Relaxed structures from a DFT study of a single Ru adatom at a B step (with a triangular microfacet), with Sn in every third site of its edge, of Ru(0001)

They can include metastable forms and reference structures, such as a clean host or a free molecule. Learned potentials proposed many of the starting structures, and made any amorphous part.

A clean slab (Ru107Sn, net moment 0.3 μB), relaxed in r2SCAN+rVV10 with the first 54 atoms held:
108
Lattice="8.0898 0 0 0 19.1606 0 0 0 24.7" pbc="T T F"
Ru 1.348 0.453 2
Ru 4.045 0.453 2
Ru 6.742 0.453 2
Ru 1.348 11.552 2.346
Ru 4.045 11.552 2.346
Ru 6.742 11.552 2.346
Ru 0 2.73 2.518
Ru 2.697 2.73 2.518
Ru 5.393 2.73 2.518
Ru 0 13.829 2.864
Ru 2.697 13.829 2.864
Ru 5.393 13.829 2.864
Ru 1.348 5.007 3.037
Ru 4.045 5.007 3.037
Ru 6.742 5.007 3.037
Ru 1.348 16.106 3.382
Ru 4.045 16.106 3.382
Ru 6.742 16.106 3.382
Ru 0 7.284 3.555
Ru 2.697 7.284 3.555
Ru 5.393 7.284 3.555
Ru 0 18.383 3.901
Ru 2.697 18.383 3.901
Ru 5.393 18.383 3.901
Ru 1.348 9.561 4.074
Ru 4.045 9.561 4.074
Ru 6.742 9.561 4.074
Ru 1.348 1.499 4.419
Ru 4.045 1.499 4.419
Ru 6.742 1.499 4.419
Ru 0 11.838 4.592
Ru 2.697 11.838 4.592
Ru 5.393 11.838 4.592
Ru 0 3.776 4.937
Ru 2.697 3.776 4.937
Ru 5.393 3.776 4.937
Ru 1.348 14.116 5.11
Ru 4.045 14.116 5.11
Ru 6.742 14.116 5.11
Ru 1.348 6.053 5.456
Ru 4.045 6.053 5.456
Ru 6.742 6.053 5.456
Ru 0 16.393 5.629
Ru 2.697 16.393 5.629
Ru 5.393 16.393 5.629
Ru 0 8.33 5.974
Ru 2.697 8.33 5.974
Ru 5.393 8.33 5.974
Ru 1.348 18.67 6.147
Ru 4.045 18.67 6.147
Ru 6.742 18.67 6.147
Ru 1.348 10.608 6.493
Ru 4.045 10.608 6.493
Ru 6.742 10.608 6.493
Ru -0.001 1.805 6.668
Ru 2.697 1.806 6.667
Ru 5.394 1.805 6.668
Ru 2.697 12.893 7.02
Ru 5.402 12.901 7.005
Ru 8.081 12.901 7.005
Ru 1.349 4.067 7.19
Ru 4.045 4.067 7.19
Ru 6.742 4.068 7.189
Ru 1.347 15.185 7.53
Ru 4.046 15.185 7.53
Ru 6.742 15.177 7.539
Ru 2.697 6.34 7.697
Ru 5.395 6.345 7.698
Ru 8.088 6.345 7.698
Ru 2.697 17.443 8.035
Ru 5.397 17.451 8.036
Ru 8.086 17.451 8.036
Ru 1.347 8.623 8.226
Ru 4.046 8.623 8.226
Ru 6.742 8.622 8.218
Ru 1.351 0.562 8.561
Ru 4.043 0.562 8.561
Ru 6.742 0.559 8.558
Ru 0.011 10.894 8.739
Ru 2.697 10.9 8.695
Ru 5.383 10.894 8.739
Ru 0.002 2.878 9.092
Ru 2.697 2.866 9.084
Ru 5.391 2.878 9.092
Ru 1.344 13.222 9.242
Ru 4.049 13.222 9.242
Ru 6.742 13.207 9.312
Ru 1.339 5.125 9.531
Ru 4.054 5.125 9.531
Ru 6.742 5.106 9.532
Ru 2.697 15.457 9.695
Ru 5.396 15.464 9.708
Ru 8.088 15.464 9.708
Ru 0.009 7.409 10.048
Ru 2.697 7.392 10.042
Ru 5.384 7.409 10.048
Ru 1.347 17.775 10.21
Ru 4.046 17.775 10.21
Ru 6.742 17.774 10.21
Ru 1.316 9.598 10.553
Ru 4.077 9.598 10.553
Ru 6.742 9.698 10.562
Ru 0 0.774 10.682
Ru 2.697 0.769 10.686
Ru 5.393 0.774 10.682
Ru 5.459 11.865 11.058
Ru 8.024 11.865 11.058
Sn 2.697 11.94 11.377

A clean slab (Ru107Sn), relaxed in PBEsol with the first 54 atoms held:
108
Lattice="8.0733 0 0 0 19.1215 0 0 0 24.6496" pbc="T T F"
Ru 1.345 0.452 1.996
Ru 4.037 0.452 1.996
Ru 6.728 0.452 1.996
Ru 1.345 11.528 2.341
Ru 4.037 11.528 2.341
Ru 6.728 11.528 2.341
Ru 0 2.725 2.513
Ru 2.691 2.725 2.513
Ru 5.382 2.725 2.513
Ru 0 13.8 2.858
Ru 2.691 13.8 2.858
Ru 5.382 13.8 2.858
Ru 1.345 4.997 3.03
Ru 4.037 4.997 3.03
Ru 6.728 4.997 3.03
Ru 1.345 16.073 3.375
Ru 4.037 16.073 3.375
Ru 6.728 16.073 3.375
Ru 0 7.269 3.548
Ru 2.691 7.269 3.548
Ru 5.382 7.269 3.548
Ru 0 18.345 3.893
Ru 2.691 18.345 3.893
Ru 5.382 18.345 3.893
Ru 1.345 9.542 4.065
Ru 4.037 9.542 4.065
Ru 6.728 9.542 4.065
Ru 1.345 1.496 4.41
Ru 4.037 1.496 4.41
Ru 6.728 1.496 4.41
Ru 0 11.814 4.582
Ru 2.691 11.814 4.582
Ru 5.382 11.814 4.582
Ru 0 3.769 4.927
Ru 2.691 3.769 4.927
Ru 5.382 3.769 4.927
Ru 1.345 14.087 5.1
Ru 4.037 14.087 5.1
Ru 6.728 14.087 5.1
Ru 1.345 6.041 5.445
Ru 4.037 6.041 5.445
Ru 6.728 6.041 5.445
Ru 0 16.359 5.617
Ru 2.691 16.359 5.617
Ru 5.382 16.359 5.617
Ru 0 8.313 5.962
Ru 2.691 8.313 5.962
Ru 5.382 8.313 5.962
Ru 1.345 18.632 6.134
Ru 4.037 18.632 6.134
Ru 6.728 18.632 6.134
Ru 1.345 10.586 6.479
Ru 4.037 10.586 6.479
Ru 6.728 10.586 6.479
Ru -0.001 1.801 6.655
Ru 2.691 1.801 6.654
Ru 5.383 1.801 6.655
Ru 2.691 12.865 7.007
Ru 5.39 12.874 6.993
Ru 8.065 12.874 6.993
Ru 1.346 4.058 7.177
Ru 4.036 4.058 7.177
Ru 6.728 4.06 7.176
Ru 6.728 15.145 7.526
Ru 1.344 15.151 7.517
Ru 4.038 15.151 7.517
Ru 2.691 6.325 7.681
Ru 5.384 6.33 7.683
Ru 8.071 6.33 7.683
Ru 2.691 17.405 8.019
Ru 5.385 17.412 8.02
Ru 8.07 17.412 8.02
Ru 1.345 8.604 8.211
Ru 4.037 8.604 8.211
Ru 6.728 8.602 8.202
Ru 1.347 0.562 8.544
Ru 4.035 0.562 8.544
Ru 6.728 0.559 8.54
Ru 0.01 10.87 8.722
Ru 2.691 10.877 8.681
Ru 5.372 10.87 8.722
Ru 0.002 2.869 9.078
Ru 2.691 2.857 9.071
Ru 5.38 2.869 9.078
Ru 1.341 13.193 9.227
Ru 4.041 13.193 9.227
Ru 6.728 13.179 9.292
Ru 1.337 5.116 9.515
Ru 4.045 5.116 9.515
Ru 6.728 5.1 9.516
Ru 2.691 15.426 9.68
Ru 5.384 15.434 9.693
Ru 8.071 15.434 9.693
Ru 0.007 7.39 10.03
Ru 2.691 7.372 10.024
Ru 5.375 7.39 10.03
Ru 1.345 17.733 10.189
Ru 4.037 17.733 10.189
Ru 6.728 17.732 10.19
Ru 1.313 9.576 10.535
Ru 4.069 9.576 10.535
Ru 6.728 9.67 10.541
Ru 0 0.767 10.659
Ru 2.691 0.761 10.663
Ru 5.383 0.767 10.659
Ru 5.449 11.834 11.036
Ru 8.006 11.834 11.036
Sn 2.691 11.912 11.358

A clean slab (Ru107Sn), relaxed in RPBE with the first 54 atoms held:
108
Lattice="8.2032 0 0 0 19.4292 0 0 0 25.0463" pbc="T T F"
Ru 1.367 0.46 2.028
Ru 4.102 0.46 2.028
Ru 6.836 0.46 2.028
Ru 1.367 11.714 2.379
Ru 4.102 11.714 2.379
Ru 6.836 11.714 2.379
Ru 0 2.769 2.554
Ru 2.734 2.769 2.554
Ru 5.469 2.769 2.554
Ru 0 14.023 2.904
Ru 2.734 14.023 2.904
Ru 5.469 14.023 2.904
Ru 1.367 5.077 3.079
Ru 4.102 5.077 3.079
Ru 6.836 5.077 3.079
Ru 1.367 16.331 3.43
Ru 4.102 16.331 3.43
Ru 6.836 16.331 3.43
Ru 0 7.386 3.605
Ru 2.734 7.386 3.605
Ru 5.469 7.386 3.605
Ru 0 18.64 3.955
Ru 2.734 18.64 3.955
Ru 5.469 18.64 3.955
Ru 1.367 9.695 4.131
Ru 4.102 9.695 4.131
Ru 6.836 9.695 4.131
Ru 1.367 1.52 4.481
Ru 4.102 1.52 4.481
Ru 6.836 1.52 4.481
Ru 0 12.005 4.656
Ru 2.734 12.005 4.656
Ru 5.469 12.005 4.656
Ru 0 3.829 5.007
Ru 2.734 3.829 5.007
Ru 5.469 3.829 5.007
Ru 1.367 14.313 5.182
Ru 4.102 14.313 5.182
Ru 6.836 14.313 5.182
Ru 1.367 6.138 5.532
Ru 4.102 6.138 5.532
Ru 6.836 6.138 5.532
Ru 0 16.622 5.707
Ru 2.734 16.622 5.707
Ru 5.469 16.622 5.707
Ru 0 8.447 6.058
Ru 2.734 8.447 6.058
Ru 5.469 8.447 6.058
Ru 1.367 18.931 6.233
Ru 4.102 18.931 6.233
Ru 6.836 18.931 6.233
Ru 1.367 10.756 6.584
Ru 4.102 10.756 6.584
Ru 6.836 10.756 6.584
Ru -0.001 1.829 6.76
Ru 2.734 1.83 6.758
Ru 5.47 1.829 6.76
Ru 2.734 13.072 7.118
Ru 5.478 13.082 7.102
Ru 8.194 13.082 7.102
Ru 1.367 4.124 7.29
Ru 4.101 4.124 7.29
Ru 6.836 4.126 7.289
Ru 1.366 15.397 7.637
Ru 4.103 15.397 7.637
Ru 6.836 15.389 7.645
Ru 2.734 6.428 7.803
Ru 5.471 6.433 7.804
Ru 8.201 6.433 7.804
Ru 2.734 17.686 8.146
Ru 5.472 17.694 8.147
Ru 8.2 17.694 8.147
Ru 1.366 8.743 8.343
Ru 4.102 8.743 8.343
Ru 6.836 8.741 8.333
Ru 1.37 0.571 8.684
Ru 4.099 0.571 8.684
Ru 6.836 0.568 8.68
Ru 2.734 11.053 8.818
Ru 0.011 11.046 8.863
Ru 5.457 11.046 8.863
Ru 0.002 2.917 9.213
Ru 2.734 2.904 9.204
Ru 5.467 2.917 9.213
Ru 1.363 13.405 9.367
Ru 4.106 13.405 9.367
Ru 6.836 13.39 9.44
Ru 1.358 5.198 9.66
Ru 4.111 5.198 9.66
Ru 6.836 5.18 9.661
Ru 2.734 15.672 9.828
Ru 5.471 15.681 9.841
Ru 8.201 15.681 9.841
Ru 0.009 7.512 10.186
Ru 2.734 7.495 10.179
Ru 5.46 7.512 10.186
Ru 1.367 18.02 10.348
Ru 4.102 18.02 10.348
Ru 6.836 18.02 10.348
Ru 1.335 9.73 10.7
Ru 4.134 9.73 10.7
Ru 6.836 9.831 10.707
Ru 0 0.774 10.833
Ru 2.734 0.769 10.837
Ru 5.469 0.774 10.833
Ru 5.539 12.026 11.213
Ru 8.133 12.026 11.213
Sn 2.734 12.112 11.558
